Relaxed surfaces of SnTe2 (I4/mcm)

Miller indices refer to the conventional cell with roughly a = 6.9 Å, c = 7.8 Å. A slab's termination, or an adsorbate's site, needn't be the most stable one. Unless it was free, the lattice is the bulk crystal's, which may come from another functional.

A (112) slab (10 Sn and 20 Te atoms), relaxed in r2SCAN+rVV10 with the first 8 atoms held:
30
Lattice="6.2785 0 0 0 9.8119 0 0 0 28.2642" pbc="T T F"
Te 4.393 2.453 11.94
Te 6.05 7.359 13.263
Sn 3.999 0 14.132
Te 0.86 1.06 14.132
Te 0.86 3.846 14.132
Sn 3.999 4.906 14.132
Te 1.948 7.359 15.001
Te 3.605 2.453 16.325
Te 4.622 7.359 7.148
Te 5.746 1.068 8.002
Te 5.746 3.838 8.002
Sn 3.007 5.014 8.141
Sn 3.007 9.704 8.141
Te 0.494 7.359 8.895
Te 2.232 2.453 10.196
Sn 0.127 0.073 10.935
Sn 0.127 4.833 10.935
Te 3.279 5.95 10.979
Te 3.279 8.767 10.979
Sn 1.593 0.073 17.329
Sn 1.593 4.833 17.329
Te 4.719 5.95 17.285
Te 4.719 8.767 17.285
Te 5.767 2.453 18.068
Te 1.227 7.359 19.37
Sn 4.992 5.014 20.123
Sn 4.992 9.704 20.123
Te 2.253 1.068 20.262
Te 2.253 3.838 20.262
Te 3.377 7.359 21.116

A (112) slab (10 Sn and 20 Te atoms), relaxed in r2SCAN+rVV10 with the first 12 atoms held:
30
Lattice="6.2785 0 0 0 9.8119 0 0 0 29.5876" pbc="T T F"
Te 6.05 7.359 12.394
Sn 3.999 0 13.263
Te 0.86 1.06 13.263
Te 0.86 3.846 13.263
Sn 3.999 4.906 13.263
Te 1.948 7.359 14.132
Te 3.605 2.453 15.455
Sn 1.554 0 16.325
Sn 1.554 4.906 16.325
Te 4.694 5.966 16.325
Te 4.694 8.752 16.325
Te 5.782 2.453 17.194
Te 6.225 9.803 7.091
Sn 3.701 8.299 7.318
Te 0.004 7.085 7.691
Te 2.156 2.456 9.319
Sn 0.293 0.231 10.135
Te 3.151 8.679 10.205
Te 3.283 5.904 10.273
Sn 0.518 4.914 10.386
Te 4.296 2.416 11.095
Te 1.258 7.395 18.492
Sn 5.035 4.898 19.201
Te 2.271 3.908 19.315
Te 2.403 1.133 19.383
Sn 5.261 9.581 19.453
Te 3.398 7.356 20.269
Te 5.549 2.726 21.897
Sn 1.853 1.513 22.269
Te 5.607 0.009 22.497
